Relaxed point defects in Sr3Sn2O7 (Cmcm)

Each is one defect in a periodic cell, named by the atoms that it adds and removes. Nearby atoms may have rearranged, and its site needn't be the most stable one. Unless it was free, the lattice is the bulk crystal's, which may come from another functional.

Sr in place of one O atom (O55Sn16Sr25, charge +3, atomic moments summing to 0.5 μB), loosely relaxed in r2SCAN:
96
Lattice="0 -11.5955 0 10.2691 2.8989 -5.7226 10.2691 -2.8989 5.7226" pbc="T T T"
Sr 10.162 -1.451 -4.397
Sr 10.265 -7.206 -4.332
Sn 8.241 -4.336 -4.303
Sn 12.322 -4.335 -4.304
Sn 8.276 1.451 -4.253
Sn 12.23 1.471 -4.314
O 10.324 -4.51 -4.051
O 10.258 1.086 -4.112
O 8.502 -8.56 -3.005
O 12.162 -8.637 -2.958
O 12.874 -2.863 -2.985
O 8.311 -2.792 -3.012
O 12.645 -5.761 -2.841
O 8.001 -5.662 -2.754
O 12.582 0.041 -2.832
O 8.057 0.078 -2.756
O 10.35 -1.425 -1.765
Sr 3.804 -7.144 -1.594
O 10.275 -6.886 -1.584
O 4.028 -10.476 -1.47
Sr 10.277 -10.309 -1.491
Sr 6.408 -10.143 -1.466
Sn 8.275 -7.25 -1.496
O 16.355 -4.668 -1.485
Sn 8.278 -1.496 -1.463
Sn 12.382 -1.506 -1.474
Sr 3.807 -1.371 -1.476
O 6.221 -7.536 -1.412
Sn 12.252 -7.299 -1.448
O 3.976 -4.542 -1.403
Sr 10.176 -4.376 -1.44
Sr 6.413 -4.257 -1.405
O 6.229 -1.652 -1.378
Sr 14.087 -10.08 -1.325
O 14.274 -7.479 -1.262
Sr 16.675 -7.257 -1.315
O 16.515 -10.259 -1.236
O 14.44 -1.592 -1.152
Sr 16.846 -1.076 -1.056
Sr 13.966 -4.652 -1.024
O 12.015 -3.087 -0.153
O 8.519 -8.832 -0.138
O 11.917 -8.849 -0.124
O 18.743 -5.887 -0.144
O 8.466 -3.048 -0.105
O 1.903 -2.846 -0.082
O 18.878 -0.069 -0.075
O 1.698 -11.563 -0.026
O 2.323 -8.663 -0.006
O 1.708 -5.767 -0.022
O 12.262 -0.144 0.037
O 18.533 -8.789 0.143
O 12.283 -5.966 0.136
O 8.131 -5.949 0.106
O 18.338 -2.998 0.084
O 8.387 -0.191 0.076
Sr 3.686 -3.953 1.043
Sr 6.638 -7.665 1.099
O 6.231 -10.098 1.164
O 4.007 -1.337 1.208
Sr 3.795 -10.331 1.343
O 14.283 -9.906 1.332
Sr 10.266 -7.291 1.346
O 16.465 -7.04 1.31
O 6.102 -4.116 1.293
Sr 6.455 -1.46 1.345
Sn 8.278 -10.236 1.396
Sn 12.256 -10.193 1.39
Sn 8.165 -4.374 1.447
O 14.252 -4.16 1.423
Sr 10.28 -1.483 1.396
Sr 14.1 -1.533 1.444
O 16.522 -1.14 1.439
Sr 16.712 -10.127 1.457
Sr 14.063 -7.338 1.457
Sn 12.186 -4.375 1.463
Sr 16.685 -4.418 1.488
O 10.264 -10.487 1.647
O 10.168 -4.702 1.621
O 8.338 -8.607 2.682
O 12.087 -8.671 2.782
Sr 5.156 -5.774 2.845
O 8.325 -2.802 2.782
O 12 -2.845 2.786
O 12.575 -11.569 2.861
O 7.956 -11.503 2.949
O 12.48 -5.751 2.9
O 7.652 -5.695 2.952
O 10.151 -6.94 4.078
O 10.292 -12.635 4.209
Sr 10.236 -10.096 4.198
Sn 8.139 -7.249 4.236
Sn 12.18 -7.238 4.217
Sn 8.291 -12.99 4.294
Sn 12.29 -13.023 4.256
Sr 10.291 -4.354 4.256

Sr in place of one Sn atom (O56Sn15Sr25, charge -2), loosely relaxed in r2SCAN:
96
Lattice="0 -11.5955 0 10.2691 2.8989 -5.7226 10.2691 -2.8989 5.7226" pbc="T T T"
Sr 10.32 -7.302 -4.298
O 10.067 -4.866 -4.308
Sn 8.167 -4.37 -4.29
Sr 12.354 -4.375 -4.29
Sr 10.304 -1.52 -4.291
O 10.267 1.063 -4.281
Sn 8.255 1.438 -4.296
Sn 12.3 1.422 -4.292
O 8.533 -8.694 -2.879
O 8.004 0.007 -2.862
O 12.051 -8.741 -2.849
O 7.829 -5.804 -2.834
O 8.548 -2.883 -2.849
O 12.517 0.02 -2.846
O 12.809 -5.982 -2.734
O 11.902 -2.779 -2.708
O 4.087 -10.629 -1.693
O 16.502 -10.526 -1.527
Sr 6.408 -10.119 -1.463
O 10.272 -6.874 -1.519
O 4.049 -4.576 -1.485
Sr 14.098 -4.224 -1.451
Sr 14.138 -10.157 -1.415
Sr 10.268 -10.09 -1.442
O 6.221 -7.63 -1.425
Sn 12.342 -7.304 -1.371
Sn 8.241 -7.238 -1.448
Sr 16.671 -7.164 -1.441
O 16.481 -4.638 -1.364
Sr 6.424 -4.253 -1.39
Sr 10.274 -4.327 -1.441
O 6.235 -1.752 -1.429
O 14.32 -1.688 -1.36
Sr 3.861 -1.459 -1.45
Sn 8.252 -1.432 -1.422
Sn 12.269 -1.387 -1.378
Sr 16.694 -1.403 -1.437
Sr 3.849 -7.123 -1.349
O 10.234 -0.965 -1.294
O 14.363 -7.732 -1.17
O 2.53 -8.893 -0.113
O 1.616 -5.673 -0.147
O 7.942 -11.583 0.007
O 12.54 -11.555 0.018
O 18.803 -11.589 0.015
O 8.543 -8.7 -0.009
O 11.903 -8.722 0.012
O 18.069 -8.714 -0.019
O 8.035 -5.788 -0.015
O 12.492 -5.806 0.024
O 18.798 -5.781 -0.012
O 2.222 -2.876 -0.021
O 8.567 -2.887 0.004
O 18.3 -2.881 -0.015
O 1.772 -0.049 -0.015
O 11.996 -2.85 0.067
O 4.369 -6.666 1.344
Sr 3.835 -10.284 1.434
Sn 8.242 -10.155 1.429
Sn 12.283 -10.144 1.449
Sr 6.51 -7.343 1.393
Sr 10.258 -7.255 1.427
Sr 14.117 -7.309 1.434
O 10.252 -4.748 1.408
Sr 3.862 -4.377 1.416
Sr 16.693 -4.387 1.415
Sn 8.249 -4.339 1.43
Sn 12.277 -4.348 1.417
O 14.306 -4.039 1.396
O 6.25 -3.949 1.378
Sr 14.111 -1.52 1.432
Sr 10.263 -1.447 1.438
O 4.068 -1.199 1.416
O 16.498 -1.164 1.407
O 10.251 -10.527 1.451
Sr 16.672 -10.246 1.457
O 6.212 -9.879 1.48
O 14.312 -9.844 1.451
O 16.459 -6.851 1.457
Sr 6.444 -1.493 1.462
O 12.49 -11.606 2.838
O 11.997 -8.652 2.797
O 7.93 -5.78 2.848
O 12.54 -5.759 2.845
O 8.044 -11.593 2.873
O 8.515 -8.697 2.858
O 8.582 -2.896 2.871
O 11.899 -2.925 2.853
O 10.224 -6.786 4.121
Sn 12.334 -13.1 4.236
Sn 12.265 -7.192 4.237
Sn 8.245 -13.037 4.306
Sr 10.273 -10.115 4.309
Sn 8.238 -7.227 4.279
Sr 10.267 -4.309 4.308
O 10.271 -12.657 4.389

Sr in place of one Sn atom (O56Sn15Sr25, charge -1, atomic moments summing to 0.9 μB), loosely relaxed in r2SCAN:
96
Lattice="0 -11.5955 0 10.2691 2.8989 -5.7226 10.2691 -2.8989 5.7226" pbc="T T T"
Sr 10.292 -7.348 -4.301
O 10.104 -4.911 -4.325
Sn 8.189 -4.358 -4.29
Sr 12.325 -4.391 -4.286
Sr 10.302 -1.477 -4.29
O 10.258 1.109 -4.276
Sn 8.24 1.439 -4.294
Sn 12.289 1.438 -4.29
O 8.517 -8.698 -2.871
O 12.074 -8.707 -2.865
O 8.583 -2.894 -2.853
O 8.008 0.006 -2.86
O 7.871 -5.794 -2.847
O 12.476 0.04 -2.835
O 12.921 -5.944 -2.714
O 11.921 -2.774 -2.732
O 4.091 -10.635 -1.71
O 16.504 -10.506 -1.499
Sr 6.409 -10.1 -1.464
Sn 8.256 -7.23 -1.457
Sr 3.838 -7.122 -1.46
O 10.294 -6.864 -1.542
O 4.036 -4.568 -1.46
O 6.236 -1.779 -1.459
Sr 14.133 -10.15 -1.403
Sr 10.268 -10.097 -1.448
O 6.224 -7.589 -1.419
Sn 12.364 -7.283 -1.382
Sr 16.673 -7.171 -1.44
O 16.475 -4.644 -1.382
Sr 6.419 -4.28 -1.395
Sr 10.272 -4.315 -1.408
O 14.313 -1.685 -1.394
Sr 3.86 -1.459 -1.433
Sn 8.248 -1.438 -1.424
Sn 12.262 -1.397 -1.38
Sr 16.693 -1.399 -1.423
Sr 14.094 -4.224 -1.311
O 10.229 -0.982 -1.284
O 14.371 -7.74 -1.136
O 2.594 -8.867 -0.122
O 1.616 -5.681 -0.13
O 7.922 -11.589 0.003
O 12.545 -11.566 0.014
O 18.792 -11.592 0.01
O 8.531 -8.685 -0.003
O 11.905 -8.722 -0.009
O 18.111 -8.697 -0.013
O 8.046 -5.8 -0.006
O 12.467 -5.815 0.05
O 18.815 -5.791 -0.009
O 2.18 -2.875 -0.01
O 8.53 -2.894 0.014
O 18.302 -2.89 -0.006
O 1.785 -0.032 -0.009
O 11.994 -2.866 0.063
O 4.332 -6.653 1.224
O 10.247 -10.525 1.437
Sr 3.841 -10.32 1.422
Sn 8.239 -10.165 1.423
Sr 16.686 -10.232 1.44
Sn 12.276 -10.143 1.428
Sr 6.558 -7.367 1.393
Sr 10.274 -7.256 1.419
Sr 14.121 -7.317 1.437
O 10.245 -4.743 1.422
Sn 8.242 -4.352 1.438
Sr 16.696 -4.379 1.435
Sr 3.802 -4.273 1.423
Sn 12.265 -4.347 1.445
O 14.3 -4.053 1.373
O 6.216 -4.016 1.393
Sr 14.106 -1.523 1.435
Sr 10.261 -1.449 1.444
O 4.069 -1.255 1.413
O 16.488 -1.158 1.405
O 6.208 -9.858 1.47
O 14.31 -9.858 1.476
O 16.474 -6.852 1.471
Sr 6.458 -1.519 1.461
O 12.469 -11.608 2.825
O 8.497 -8.687 2.842
O 12.001 -8.66 2.797
O 7.918 -5.793 2.849
O 8.04 -11.597 2.869
O 12.546 -5.761 2.863
O 8.552 -2.898 2.871
O 11.896 -2.919 2.866
O 10.219 -6.793 4.121
Sn 12.347 -13.086 4.244
Sn 12.253 -7.201 4.245
Sn 8.252 -13.031 4.308
Sr 10.263 -10.115 4.285
Sn 8.235 -7.233 4.287
Sr 10.266 -4.311 4.313
O 10.282 -12.66 4.392

Sn in place of one O atom (O55Sn17Sr24, charge +2), loosely relaxed in r2SCAN:
96
Lattice="0 -11.5955 0 10.2691 2.8989 -5.7226 10.2691 -2.8989 5.7226" pbc="T T T"
Sr 10.284 -7.381 -4.303
O 10.159 -4.906 -4.313
Sn 8.183 -4.348 -4.285
Sn 11.843 -3.928 -4.272
O 10.226 1.292 -4.337
Sn 12.253 1.4 -4.307
Sn 8.176 1.467 -4.299
Sr 10.058 -1.225 -4.23
O 12.84 -5.817 -2.968
O 12.171 -8.755 -2.853
O 8.431 -8.688 -2.871
O 7.898 -5.785 -2.859
O 8.515 -2.884 -2.857
O 8.093 0.018 -2.852
O 12.292 -0.05 -2.904
O 11.455 -2.805 -2.702
Sr 3.913 -7.163 -1.804
O 10.339 -6.901 -1.669
O 14.214 -1.823 -1.706
O 4.113 -10.464 -1.497
O 16.506 -10.467 -1.529
Sr 10.267 -10.08 -1.451
Sn 8.278 -7.218 -1.477
Sn 12.364 -7.239 -1.486
Sr 16.748 -7.139 -1.482
O 16.516 -4.597 -1.483
O 6.223 -1.789 -1.466
Sr 3.849 -1.409 -1.477
Sr 16.662 -1.435 -1.45
Sr 14.12 -10.137 -1.445
Sr 6.463 -10.044 -1.414
O 14.375 -7.609 -1.375
Sr 6.398 -4.318 -1.365
Sn 8.242 -1.446 -1.394
Sn 12.206 -1.437 -1.407
O 6.248 -7.492 -1.292
Sr 10.184 -4.382 -1.264
Sr 14.154 -4.255 -1.164
O 10.221 -0.959 -1.157
O 3.95 -4.766 -1.147
O 2.486 -8.521 -0.09
O 12.441 -5.773 -0.063
O 2.133 -2.806 -0.108
O 18.715 -11.582 0.002
O 8.574 -8.676 -0.014
O 12.027 -8.669 -0.018
O 18.205 -8.674 -0.026
O 8.233 -5.783 -0.012
O 18.762 -5.802 -0.014
O 1.185 -5.579 -0.034
O 8.517 -2.894 0.046
O 18.341 -2.923 0.038
O 7.888 -0.004 0.002
O 12.669 -0.007 -0.03
O 1.951 -11.522 0.098
O 12.076 -2.878 0.064
O 10.297 -10.532 1.328
Sr 16.731 -10.214 1.336
Sn 3.907 -7.816 1.329
Sr 14.118 -7.329 1.288
Sn 8.295 -10.196 1.402
Sn 12.29 -10.164 1.37
O 14.332 -9.855 1.431
Sr 6.845 -7.365 1.403
Sr 10.367 -7.253 1.433
O 16.449 -6.91 1.446
Sr 3.874 -4.142 1.412
O 6.257 -4.108 1.394
O 14.335 -4.07 1.378
O 16.436 -1.172 1.389
Sr 3.984 -10.718 1.509
O 6.281 -9.945 1.536
O 10.307 -4.7 1.486
Sn 12.305 -4.372 1.472
Sr 16.728 -4.426 1.507
Sn 8.287 -4.346 1.47
Sr 6.547 -1.581 1.486
O 4.08 -1.505 1.481
Sr 10.311 -1.473 1.467
Sr 14.08 -1.545 1.49
O 12.45 -11.651 2.802
O 8.568 -8.682 2.813
O 12.677 -5.896 2.785
O 8.217 -11.602 2.878
O 12.05 -8.76 2.874
O 7.994 -5.746 2.895
O 8.579 -2.87 2.869
O 12.068 -2.959 2.952
O 10.254 -6.745 4.026
Sr 10.212 -10.181 4.202
Sn 8.266 -13.032 4.31
Sn 12.375 -13.023 4.325
Sn 8.286 -7.23 4.292
Sn 12.231 -7.237 4.271
Sr 10.26 -4.274 4.317
O 10.345 -12.723 4.483

Sn in place of one O atom (O55Sn17Sr24, charge +4), loosely relaxed in r2SCAN:
96
Lattice="0 -11.5955 0 10.2691 2.8989 -5.7226 10.2691 -2.8989 5.7226" pbc="T T T"
O 10.225 1.206 -4.357
Sr 10.192 -7.434 -4.281
O 10.176 -4.907 -4.336
Sn 12.075 -4.431 -4.275
Sn 12.24 1.374 -4.297
Sn 8.201 1.45 -4.291
Sn 8.167 -4.403 -4.243
Sr 10.216 -1.409 -4.226
O 12.724 -5.869 -3.009
O 12.279 -0.181 -2.996
O 8.152 -0.017 -2.857
O 12.05 -8.82 -2.788
O 8.362 -8.719 -2.789
O 7.693 -5.891 -2.848
O 12.117 -3.088 -2.782
O 8.537 -2.992 -2.798
Sr 3.763 -6.982 -1.994
O 10.254 -6.819 -1.685
Sr 6.432 -10.182 -1.57
O 16.513 -10.479 -1.469
O 4.074 -10.429 -1.469
Sn 12.248 -7.232 -1.459
O 16.544 -4.508 -1.543
O 6.211 -1.705 -1.514
O 14.304 -1.685 -1.521
Sr 3.822 -1.4 -1.504
Sr 10.232 -10.185 -1.436
Sr 14.106 -10.169 -1.437
O 14.277 -7.591 -1.413
Sn 8.248 -7.216 -1.416
O 4.042 -4.598 -1.432
Sr 6.429 -4.235 -1.374
Sn 12.276 -1.474 -1.446
Sn 8.224 -1.442 -1.409
Sr 16.712 -1.42 -1.408
Sr 16.671 -7.105 -1.327
Sr 10.249 -4.293 -1.286
Sr 14.111 -4.256 -1.327
O 10.242 -1.19 -1.345
O 6.001 -7.638 -1.081
O 12.451 -11.539 -0.104
O 12.443 -5.73 -0.092
O 2.23 -2.816 -0.1
O 7.885 -11.529 0.004
O 18.205 -8.69 0.001
O 2.692 -8.57 -0.038
O 11.877 -8.6 0.026
O 18.785 -5.846 0.044
O 8.156 -5.717 -0.025
O 18.727 0.005 -0.01
O 1.874 -11.49 0.123
O 8.553 -8.573 0.074
O 1.881 -5.817 0.115
O 18.27 -2.94 0.092
O 8.398 -2.83 0.063
O 12.112 -2.828 0.066
Sn 4.736 -8.097 0.518
Sr 16.665 -10.255 1.231
Sn 12.183 -10.137 1.331
O 14.239 -9.825 1.316
O 6.008 -9.596 1.266
Sr 14.079 -7.24 1.31
O 10.305 -4.602 1.324
O 10.198 -10.541 1.401
Sn 8.214 -10.102 1.402
O 16.446 -6.894 1.36
Sr 3.842 -4.257 1.429
Sn 12.303 -4.34 1.445
O 14.317 -4.103 1.421
Sr 10.343 -1.458 1.417
Sr 14.069 -1.519 1.401
Sr 10.385 -7.17 1.495
Sr 16.7 -4.406 1.518
Sn 8.331 -4.263 1.488
Sr 6.485 -1.588 1.508
O 16.449 -1.192 1.451
O 6.29 -4.23 1.573
O 4.045 -1.464 1.564
Sr 3.77 -10.666 1.673
Sr 7.002 -7.03 1.703
O 12.45 -11.622 2.778
O 12.414 -5.881 2.781
O 8.627 -2.754 2.837
O 7.882 -11.457 2.885
O 11.979 -8.733 2.883
O 8.514 -8.637 2.851
O 12.031 -2.946 2.947
O 8.378 -5.648 3.03
Sr 10.184 -10.084 4.24
Sn 8.26 -12.982 4.291
Sn 12.337 -13.02 4.297
Sn 12.296 -7.246 4.313
Sr 10.283 -4.345 4.335
Sn 8.306 -7.238 4.419
O 10.324 -12.594 4.453
O 10.307 -6.971 4.477

Sn in place of one O atom (O55Sn17Sr24, charge +6), loosely relaxed in r2SCAN:
96
Lattice="0 -11.5955 0 10.2691 2.8989 -5.7226 10.2691 -2.8989 5.7226" pbc="T T T"
O 10.298 -4.53 -4.64
O 10.417 1.149 -4.621
Sn 8.204 -4.296 -4.287
Sn 8.329 1.473 -4.323
Sr 10.23 -7.135 -4.194
Sn 12.195 -4.135 -4.221
Sr 10.124 -1.382 -4.237
Sn 12.334 1.657 -4.193
O 8.26 -5.825 -2.955
O 7.981 -0.117 -2.992
O 12.569 0.047 -2.975
O 12.156 -5.752 -2.917
O 8.618 -8.811 -2.764
O 11.873 -8.695 -2.698
O 8.362 -2.956 -2.731
O 12.139 -2.94 -2.68
Sr 4.076 -2.093 -2.249
Sr 6.574 -9.986 -1.65
O 6.234 -7.424 -1.665
O 10.261 -1.092 -1.659
O 4.118 0.765 -1.675
Sr 3.917 -7.127 -1.572
Sn 8.232 -7.232 -1.451
O 4.001 -4.512 -1.47
Sr 6.486 -4.372 -1.513
O 16.544 -10.405 -1.365
O 16.373 -4.465 -1.412
Sn 8.245 -1.393 -1.412
Sr 16.675 -1.37 -1.436
Sn 12.255 -1.342 -1.433
Sr 14.119 -10.089 -1.318
O 14.228 -7.419 -1.332
Sn 12.167 -7.202 -1.341
Sr 16.677 -7.189 -1.274
Sr 10.233 -4.327 -1.34
Sr 14.002 -4.125 -1.286
O 14.272 -1.564 -1.296
Sr 10.28 -10.111 -1.243
O 10.185 -6.921 -1.181
O 6.016 -1.429 -0.898
O 8.357 -11.467 -0.13
O 7.903 -5.726 -0.077
O 12.421 -5.637 -0.118
O 18.399 -2.808 -0.106
O 2.99 -1.941 -0.142
O 12.288 -11.477 -0.016
O 18.299 -8.59 -0.041
O 18.6 -5.698 0.04
Sn 4.553 -0.251 0.009
O 18.862 -11.483 0.105
O 8.211 -8.608 0.109
O 8.421 -2.772 0.074
O 11.942 -2.718 0.115
O 12.019 -8.58 0.196
O 1.854 -5.321 0.299
O 2.354 -10.873 0.399
O 5.937 -10.435 0.85
O 3.841 -7.375 1.017
Sr 14.054 -7.392 1.237
Sr 16.704 -4.278 1.174
O 10.182 -4.715 1.29
Sr 3.833 -4.161 1.309
O 14.217 -4.043 1.284
Sr 14.15 -1.449 1.293
Sn 8.133 -10.193 1.38
Sr 16.723 -10.213 1.383
O 14.281 -9.917 1.421
Sr 10.143 -7.258 1.427
Sr 6.407 -7.154 1.365
Sn 8.214 -4.341 1.41
Sn 12.156 -4.321 1.371
Sr 10.215 -1.378 1.415
O 16.559 -1.176 1.394
Sn 12.249 -10.168 1.508
O 16.425 -6.926 1.526
O 10.21 -10.331 1.587
O 6.194 -4.15 1.557
Sr 6.608 -1.653 1.734
O 4.189 -12.399 1.909
Sr 3.893 -9.732 2.025
O 12.312 -6.041 2.644
O 8.108 -5.869 2.767
O 12.662 -11.747 2.946
O 8.074 -11.61 2.854
O 8.015 -8.807 2.871
O 8.533 -2.916 2.923
O 11.833 -3.161 3.014
O 12.066 -9.037 3.178
Sn 12.308 -13.262 4.189
Sr 10.001 -10.118 4.22
Sn 12.222 -7.355 4.196
Sn 8.143 -7.24 4.241
O 10.219 -7.073 4.209
Sr 10.092 -4.502 4.219
Sn 8.312 -13.032 4.364
O 10.389 -12.646 4.472

Sn in place of one O atom (O55Sn17Sr24, charge -2), loosely relaxed in r2SCAN:
96
Lattice="0 -11.5955 0 10.2691 2.8989 -5.7226 10.2691 -2.8989 5.7226" pbc="T T T"
Sr 10.338 -7.23 -4.335
O 10.19 -4.761 -4.251
Sn 8.209 -4.348 -4.298
Sn 12.147 -4.236 -4.297
Sr 10.204 -1.425 -4.265
O 10.266 1.08 -4.295
Sn 8.246 1.452 -4.287
Sn 12.267 1.48 -4.297
O 8.644 -8.687 -2.909
O 12.005 -8.679 -2.875
O 8.472 -2.866 -2.885
O 7.994 -5.76 -2.849
O 12.355 -5.801 -2.781
O 11.656 -2.815 -2.791
O 8.004 0.013 -2.844
O 12.478 0.066 -2.817
O 6.288 -7.644 -1.719
Sr 3.895 -7.22 -1.601
O 4.008 -4.592 -1.593
O 16.478 -10.497 -1.477
Sr 10.292 -10.115 -1.464
Sn 8.262 -7.26 -1.492
Sr 16.698 -7.168 -1.451
Sr 16.654 -1.474 -1.498
Sr 3.82 -1.387 -1.463
O 4.046 -10.463 -1.42
Sr 6.419 -10.108 -1.399
Sr 14.099 -10.082 -1.39
O 14.323 -7.562 -1.401
Sn 12.291 -7.25 -1.42
Sr 10.247 -4.393 -1.449
O 6.21 -1.757 -1.392
Sn 8.246 -1.464 -1.421
Sn 12.237 -1.448 -1.432
O 10.248 -6.921 -1.339
Sr 6.382 -4.327 -1.336
Sr 14.139 -4.321 -1.288
O 14.267 -1.677 -1.296
O 10.234 -0.981 -1.332
O 16.562 -4.673 -1.176
O 1.363 -5.717 -0.074
O 18.792 -11.592 0.011
O 8.547 -8.777 -0.042
O 2.022 -8.736 -0.044
O 11.999 -8.73 -0.017
O 18.256 -8.707 -0.016
O 8.035 -5.805 -0.025
O 18.862 -5.812 0.007
O 2.232 -2.868 -0.02
O 8.626 -2.927 -0.034
O 12.011 -2.923 0.018
O 18.345 -2.885 0.016
O 1.727 -0.022 -0.024
O 8.017 -0.04 0.002
O 12.499 -0.001 -0.002
O 12.516 -5.864 0.08
Sn 8.317 -10.243 1.435
Sn 12.302 -10.171 1.417
Sr 16.724 -10.235 1.413
Sr 3.834 -10.084 1.428
O 14.335 -9.856 1.362
Sr 7.008 -7.52 1.437
Sr 10.381 -7.239 1.434
O 16.47 -6.935 1.392
Sn 4.422 -6.828 1.41
O 10.263 -4.738 1.429
Sn 12.285 -4.366 1.444
Sr 16.716 -4.417 1.438
Sn 8.252 -4.333 1.419
O 6.31 -3.786 1.385
Sr 10.288 -1.51 1.425
Sr 14.106 -1.525 1.374
Sr 6.425 -1.355 1.446
O 4.036 -1.191 1.436
O 16.491 -1.168 1.423
O 10.297 -10.577 1.453
O 6.3 -10.04 1.472
Sr 14.111 -7.318 1.472
O 14.323 -4.057 1.48
Sr 3.961 -3.935 1.469
O 12.555 -11.645 2.806
O 12.015 -8.722 2.833
O 8.067 -11.624 2.895
O 8.58 -8.749 2.89
O 8 -5.785 2.875
O 12.494 -5.798 2.866
O 8.586 -2.927 2.869
O 12.015 -2.918 2.864
O 10.251 -6.78 4.124
O 10.244 -12.748 4.229
Sn 8.233 -13.081 4.289
Sn 12.285 -13.05 4.275
Sr 10.263 -10.214 4.302
Sn 12.255 -7.257 4.303
Sn 8.289 -7.245 4.334
Sr 10.261 -4.31 4.287

Sn in place of one O atom (O55Sn17Sr24, charge +3, atomic moments summing to 0.7 μB), loosely relaxed in r2SCAN:
96
Lattice="0 -11.5955 0 10.2691 2.8989 -5.7226 10.2691 -2.8989 5.7226" pbc="T T T"
Sr 10.21 -7.471 -4.312
O 10.084 -4.997 -4.319
Sn 8.133 -4.368 -4.286
Sn 11.821 -4.199 -4.271
O 10.214 1.26 -4.337
Sn 8.165 1.442 -4.294
Sn 12.235 1.39 -4.308
Sr 10.12 -1.302 -4.236
O 12.867 -5.681 -3.045
O 8.401 -8.7 -2.858
O 12.138 -8.746 -2.862
O 7.79 -5.814 -2.875
O 12.286 -0.075 -2.917
O 8.545 -2.926 -2.85
O 11.728 -2.945 -2.751
O 8.098 0.007 -2.845
Sr 3.918 -7.123 -1.819
O 10.331 -6.84 -1.744
O 14.249 -1.755 -1.64
O 16.492 -10.48 -1.546
O 14.325 -7.563 -1.463
Sn 8.27 -7.206 -1.479
Sn 12.319 -7.23 -1.492
Sr 16.714 -7.128 -1.487
O 16.509 -4.573 -1.542
O 6.211 -1.785 -1.471
Sr 3.829 -1.41 -1.487
Sr 16.688 -1.435 -1.45
O 4.077 -10.423 -1.405
Sr 10.248 -10.129 -1.441
Sr 14.102 -10.141 -1.447
Sr 6.449 -10.033 -1.404
Sn 12.232 -1.451 -1.418
Sn 8.224 -1.45 -1.409
Sr 6.408 -4.318 -1.341
O 10.231 -1.061 -1.259
O 6.234 -7.484 -1.185
O 3.988 -4.718 -1.191
Sr 10.192 -4.327 -1.245
Sr 14.142 -4.21 -1.171
O 12.432 -5.745 -0.096
O 2.137 -2.816 -0.105
O 7.916 -11.582 -0.006
O 18.143 -8.683 -0.033
O 8.617 -8.643 -0.007
O 12.006 -8.643 -0.012
O 2.526 -8.433 -0.001
O 18.796 -5.832 -0.014
O 8.282 -5.743 -0.029
O 12.596 0.006 -0.034
O 18.695 -0.012 -0.019
O 1.906 -11.512 0.102
O 1.436 -5.69 0.063
O 18.319 -2.953 0.059
O 8.495 -2.864 0.056
O 12.079 -2.859 0.07
Sr 16.706 -10.247 1.295
Sn 4.111 -7.849 1.299
Sr 14.097 -7.309 1.278
O 10.283 -10.527 1.354
Sn 8.276 -10.165 1.395
Sn 12.274 -10.151 1.37
O 14.315 -9.854 1.408
Sr 6.95 -7.27 1.417
O 16.422 -6.865 1.391
Sr 3.849 -4.192 1.422
O 6.268 -4.153 1.43
O 14.325 -4.064 1.39
Sr 10.312 -1.455 1.447
O 16.423 -1.192 1.414
Sr 3.94 -10.74 1.486
O 6.238 -9.861 1.478
Sr 10.388 -7.23 1.474
O 10.319 -4.672 1.483
Sn 12.307 -4.359 1.472
Sr 16.713 -4.402 1.528
Sn 8.307 -4.318 1.475
Sr 6.549 -1.591 1.487
O 4.065 -1.518 1.479
Sr 14.06 -1.527 1.48
O 12.46 -11.623 2.835
O 8.563 -8.66 2.809
O 12.614 -5.903 2.78
O 8.145 -11.56 2.88
O 12.055 -8.754 2.882
O 8.129 -5.715 2.935
O 8.602 -2.829 2.857
O 12.064 -2.943 2.954
Sr 10.191 -10.132 4.181
O 10.275 -6.852 4.168
Sn 8.251 -13.016 4.3
Sn 12.341 -13.018 4.327
Sn 12.264 -7.258 4.294
Sn 8.276 -7.243 4.32
Sr 10.248 -4.331 4.298
O 10.333 -12.66 4.501
